Relaxed structures: Fm-3m CaF2(111) on P-3m1 HfSe2(0001)

1 cell of CaF2(111) on 1 of HfSe2(0001), with [01-1] along [11-20]; the film is strained by −2.1% and −2.1% in the plane and +2.3% along its normal. The learned potential PET-MAD placed the film on the substrate, for up to three pairs of terminations. DFT then relaxed up to 6 Å on each side of the interface, with the rest of the substrate held and the rest of the film rigid, and the same atoms of each slab alone.

The strained slab of Fm-3m CaF2(111) alone (6 Ca and 12 F atoms), relaxed in r2SCAN+rVV10:
18
Lattice="3.7548 0 0 -1.8774 3.2517 0 0 0 30.72" pbc="T T F"
F 1.863 1.102 6.527
Ca -0.015 2.186 7.368
F 3.74 0.019 8.19
F -0.016 2.187 9.732
Ca 3.739 0.019 10.556
F 1.862 1.103 11.373
F 3.738 0.02 12.935
Ca 1.86 1.104 13.755
F -0.017 2.188 14.575
F 1.861 1.104 16.142
Ca -0.017 2.188 16.962
F 3.738 0.02 17.781
F -0.016 2.187 19.347
Ca 3.737 0.018 20.174
F 1.861 1.105 20.992
F 3.74 0.022 22.536
Ca 1.862 1.104 23.363
F -0.017 2.191 24.213
